Relaxed structures: R-3m Y2C(10-14) on I-42d CdSnAs2(110)

6 cells of Y2C(10-14) on 3 of CdSnAs2(110), with [20-2-1] along [1-11]; the film is strained by +0.4% and −3.1% in the plane and +1.2% along its normal. The learned potential PET-MAD placed the film on the substrate, for up to three pairs of terminations. DFT then relaxed up to 6 Å on each side of the interface, with the rest of the substrate held and the rest of the film rigid, and the same atoms of each slab alone.

The interface (66 As, 30 C, 33 Cd, 33 Sn and 60 Y atoms), relaxed in r2SCAN+rVV10:
222
Lattice="7.3937 0 0 0.4148 21.0547 0 0 0 48" pbc="T T F"
As 2.459 6.305 6.807
As 7.526 13.323 6.807
As 5.2 20.341 6.807
As 7.243 2.714 7.077
As 4.917 9.732 7.077
As 2.591 16.75 7.077
Sn 6.97 0.182 7.667
Cd 2.219 3.846 7.663
Sn 4.644 7.2 7.667
Cd 7.287 10.865 7.663
Sn 2.317 14.219 7.667
Cd 4.96 17.883 7.663
Cd 1.462 6.981 9.196
Cd 6.529 13.999 9.196
Cd 4.203 21.018 9.196
Sn 6.2 3.55 9.326
Sn 3.874 10.568 9.326
Sn 1.547 17.587 9.326
As 3.746 2.615 9.398
As 6.321 6.177 9.358
As 1.42 9.633 9.398
As 3.995 13.195 9.358
As 6.487 16.652 9.398
As 1.669 20.214 9.358
Cd 7.38 0.013 11.544
As 7.421 2.658 11.496
Sn 2.511 3.5 11.525
As 2.559 6.132 11.498
Cd 5.054 7.031 11.544
As 5.094 9.677 11.496
Sn 7.579 10.518 11.525
As 7.626 13.15 11.498
Cd 2.728 14.049 11.544
As 2.768 16.695 11.496
Sn 5.253 17.536 11.525
As 5.3 20.168 11.498
Sn 3.697 0 13.675
As 3.737 2.616 13.656
Cd 6.231 3.509 13.675
As 6.294 6.157 13.695
Sn 1.371 7.018 13.675
As 1.411 9.634 13.656
Cd 3.904 10.527 13.675
As 3.967 13.175 13.695
Sn 6.438 14.037 13.675
As 6.478 16.652 13.656
Cd 1.578 17.546 13.675
As 1.641 20.193 13.695
Sn 0 0 15.839
Cd 2.534 3.509 15.839
As 2.597 6.157 15.82
Sn 5.067 7.018 15.839
Cd 0.207 10.527 15.839
As 0.271 13.175 15.82
Sn 2.741 14.037 15.839
Cd 5.275 17.546 15.839
As 5.338 20.193 15.82
As 7.434 2.616 15.859
As 5.108 9.634 15.859
As 2.782 16.652 15.859
Cd 3.697 0 18.003
As 3.76 2.648 18.023
Sn 6.231 3.509 18.003
As 6.271 6.125 17.984
Cd 1.371 7.018 18.003
As 1.434 9.666 18.023
Sn 3.904 10.527 18.003
As 3.945 13.143 17.984
Cd 6.438 14.037 18.003
As 6.501 16.684 18.023
Sn 1.578 17.546 18.003
As 1.618 20.162 17.984
As 0.063 2.648 20.148
As 5.131 9.666 20.148
As 2.804 16.684 20.148
Cd 0 0 20.168
Sn 2.534 3.509 20.168
As 2.574 6.125 20.187
Cd 5.067 7.018 20.168
Sn 0.207 10.527 20.168
As 7.642 13.143 20.187
Cd 2.741 14.037 20.168
Sn 5.275 17.546 20.168
As 5.315 20.162 20.187
Sn 3.697 0 22.332
As 3.737 2.616 22.312
Cd 6.231 3.509 22.332
Sn 1.371 7.018 22.332
As 1.411 9.634 22.312
Cd 3.904 10.527 22.332
Sn 6.438 14.037 22.332
As 6.478 16.652 22.312
Cd 1.578 17.546 22.332
As 6.294 6.157 22.351
As 3.967 13.175 22.351
As 1.641 20.193 22.351
Sn 7.305 0.041 24.405
Cd 2.376 3.507 24.397
As 5.275 20.202 24.445
As 2.638 6.144 24.511
Sn 5.102 7.072 24.462
As 5.004 9.684 24.537
As 0.282 13.094 24.465
Sn 2.713 14.08 24.467
As 2.765 16.695 24.547
Cd 5.28 17.533 24.486
As 7.293 2.633 24.592
Cd 7.564 10.367 24.56
As 6.481 5.951 26.481
Cd 6.308 14.036 26.5
As 1.499 20.119 26.535
As 3.874 13.076 26.567
Cd 3.994 21.039 26.641
As 3.397 2.618 26.688
Sn 1.519 17.456 26.744
Sn 5.902 3.318 26.756
Cd 1.631 7.011 26.815
As 6.385 16.735 26.778
As 1.242 9.642 26.934
Sn 3.796 10.407 26.868
Cd 5.364 8.056 27.689
Sn 5.159 18.812 27.946
Sn 6.609 10.592 28.358
Cd 7.547 20.902 28.549
As 0.404 3.313 28.801
As 0.331 14.011 28.909
Cd 3.226 14.172 28.852
As 3.177 17.282 28.904
Sn 3.385 3.719 29.111
As 3.348 6.694 29.214
Y 5.947 5.43 29.564
Y 5.902 16.062 29.799
Y 1.266 8.709 30.105
As 3.782 21.04 30.337
Y 5.444 1.84 30.411
As 3.449 10.503 30.411
Y 5.486 12.414 30.471
C 7.141 3.56 30.693
Y 5.399 8.631 30.712
C 7.063 10.496 30.696
C 7.162 6.992 30.793
Y 1.421 12.23 30.791
Y 1.712 19.173 30.812
C 7.434 21.038 30.799
Y 1.377 1.707 30.871
Y 1.48 5.319 30.887
C 7.197 14.104 30.854
Y 1.625 15.797 30.9
Y 5.794 19.264 30.867
C 7.371 17.511 30.963
Y 7.127 3.578 33.105
Y 7.25 10.481 33.109
Y 7.091 0.037 33.21
Y 7.242 7.051 33.166
Y 7.277 14.056 33.177
C 1.405 1.778 33.346
C 1.537 5.242 33.304
Y 3.224 10.44 33.341
C 1.544 12.258 33.328
Y 7.426 17.513 33.297
Y 3.329 13.937 33.44
C 1.729 15.745 33.371
C 1.78 19.253 33.356
Y 3.517 20.986 33.395
Y 3.178 3.442 33.476
Y 3.233 7.001 33.47
C 1.531 8.719 33.464
Y 3.467 17.478 33.511
Y 1.466 1.722 35.814
Y 1.535 5.231 35.814
Y 1.604 8.741 35.814
Y 1.673 12.25 35.814
Y 1.743 15.759 35.814
Y 1.812 19.268 35.814
C 3.209 3.463 35.93
C 3.278 6.972 35.93
C 3.347 10.481 35.93
C 3.416 13.99 35.93
C 3.485 17.499 35.93
C 3.554 21.008 35.93
Y 4.888 1.69 36.039
Y 4.957 5.2 36.039
Y 5.026 8.709 36.039
Y 5.095 12.218 36.039
Y 5.164 15.727 36.039
Y 5.234 19.236 36.039
Y 3.247 3.475 38.443
Y 3.316 6.984 38.443
Y 3.385 10.493 38.443
Y 3.455 14.002 38.443
Y 3.524 17.511 38.443
Y 3.593 21.02 38.443
C 4.929 1.695 38.538
C 4.998 5.204 38.538
C 5.067 8.713 38.538
C 5.137 12.222 38.538
C 5.206 15.732 38.538
C 5.275 19.241 38.538
Y 6.677 3.424 38.565
Y 6.746 6.933 38.565
Y 6.815 10.442 38.565
Y 6.884 13.951 38.565
Y 6.953 17.46 38.565
Y 7.023 20.969 38.565
Y 5.047 1.704 40.991
C 6.8 3.431 40.975
Y 5.116 5.214 40.991
C 6.869 6.94 40.975
Y 5.185 8.723 40.991
C 6.938 10.449 40.975
Y 5.254 12.232 40.991
C 7.007 13.958 40.975
Y 5.323 15.741 40.991
C 7.076 17.468 40.975
Y 5.393 19.25 40.991
C 7.145 20.977 40.975
Y 0.936 1.654 41.244
Y 1.005 5.163 41.244
Y 1.075 8.672 41.244
Y 1.144 12.181 41.244
Y 1.213 15.69 41.244
Y 1.282 19.2 41.244

The strained slab of R-3m Y2C(10-14) alone (30 C and 60 Y atoms), relaxed in r2SCAN+rVV10:
90
Lattice="7.3937 0 0 0.4148 21.0547 0 0 0 24" pbc="T T F"
Y 5.214 1.779 6.717
Y 5.283 5.288 6.717
Y 5.352 8.797 6.717
Y 5.421 12.306 6.717
Y 5.49 15.815 6.717
Y 5.559 19.324 6.717
Y 1.115 1.723 6.947
Y 1.184 5.232 6.947
Y 1.253 8.741 6.947
Y 1.322 12.25 6.947
Y 1.391 15.759 6.947
Y 1.461 19.268 6.947
C 6.826 3.507 6.968
C 6.895 7.016 6.968
C 6.965 10.525 6.968
C 7.034 14.034 6.968
C 7.103 17.543 6.968
C 7.172 21.052 6.968
Y 6.889 0.005 9.359
C 1.249 1.731 9.375
Y 6.959 3.514 9.359
C 1.319 5.24 9.375
Y 7.028 7.023 9.359
C 1.388 8.749 9.375
Y 7.097 10.532 9.359
C 1.457 12.258 9.375
Y 7.166 14.041 9.359
C 1.526 15.767 9.375
Y 7.235 17.55 9.359
C 1.595 19.276 9.375
Y 3.018 3.46 9.491
Y 3.087 6.969 9.491
Y 3.156 10.478 9.491
Y 3.225 13.988 9.491
Y 3.294 17.497 9.491
Y 3.363 21.006 9.491
Y 1.324 1.732 11.886
Y 1.394 5.241 11.886
Y 1.463 8.751 11.886
Y 1.532 12.26 11.886
Y 1.601 15.769 11.886
Y 1.67 19.278 11.886
C 3.067 3.473 12.002
C 3.136 6.982 12.002
C 3.205 10.491 12.002
C 3.275 14 12.002
C 3.344 17.509 12.002
C 3.413 21.018 12.002
Y 4.746 1.7 12.111
Y 4.815 5.21 12.111
Y 4.884 8.719 12.111
Y 4.954 12.228 12.111
Y 5.023 15.737 12.111
Y 5.092 19.246 12.111
Y 3.106 3.485 14.514
Y 3.175 6.994 14.514
Y 3.244 10.503 14.514
Y 3.313 14.012 14.514
Y 3.382 17.521 14.514
Y 3.451 21.03 14.514
C 4.788 1.705 14.609
Y 6.535 3.434 14.636
C 4.857 5.214 14.609
Y 6.604 6.943 14.636
C 4.926 8.723 14.609
Y 6.674 10.452 14.636
C 4.995 12.232 14.609
Y 6.743 13.961 14.636
C 5.064 15.742 14.609
Y 6.812 17.47 14.636
C 5.133 19.251 14.609
Y 6.881 20.979 14.636
C 6.658 3.441 17.046
C 6.727 6.95 17.046
C 6.796 10.459 17.046
C 6.865 13.969 17.046
C 6.935 17.478 17.046
C 7.004 20.987 17.046
Y 4.905 1.714 17.062
Y 4.974 5.224 17.062
Y 5.043 8.733 17.062
Y 5.113 12.242 17.062
Y 5.182 15.751 17.062
Y 5.251 19.26 17.062
Y 0.795 1.664 17.315
Y 0.864 5.173 17.315
Y 0.933 8.682 17.315
Y 1.002 12.191 17.315
Y 1.071 15.7 17.315
Y 1.14 19.209 17.315
